Relaxed structures from a DFT study of the 180° domain wall on (11-20) in wurtzite ZnO

They can include metastable forms and reference structures, such as a clean host or a free molecule. Learned potentials proposed many of the starting structures, and made any amorphous part.

The unit cell (ZnO), relaxed in r2SCAN+rVV10:
{"group": "P6_3mc", "cell": {"a": 3.355, "c": 4.947}, "sites": [["O", "2b", "1/3", "2/3", 0.4521], ["Zn", "2b", "1/3", "2/3", 0.0479]]}

The unit cell (ZnO), relaxed in LDA:
{"group": "P6_3mc", "cell": {"a": 3.315, "c": 4.919}, "sites": [["O", "2b", "1/3", "2/3", 0.4509], ["Zn", "2b", "1/3", "2/3", 0.0491]]}

The unit cell (ZnO), relaxed in HSE06:
{"group": "P6_3mc", "cell": {"a": 3.38, "c": 5.001}, "sites": [["O", "2b", "1/3", "2/3", 0.4505], ["Zn", "2b", "1/3", "2/3", 0.0495]]}

The unit cell (ZnO), relaxed in r2SCAN:
{"group": "P6_3mc", "cell": {"a": 3.365, "c": 4.975}, "sites": [["O", "2b", "1/3", "2/3", 0.4513], ["Zn", "2b", "1/3", "2/3", 0.0487]]}

The unit cell (ZnO), relaxed in PBEsol:
{"group": "P6_3mc", "cell": {"a": 3.359, "c": 4.982}, "sites": [["O", "2b", "1/3", "2/3", 0.4506], ["Zn", "2b", "1/3", "2/3", 0.0494]]}
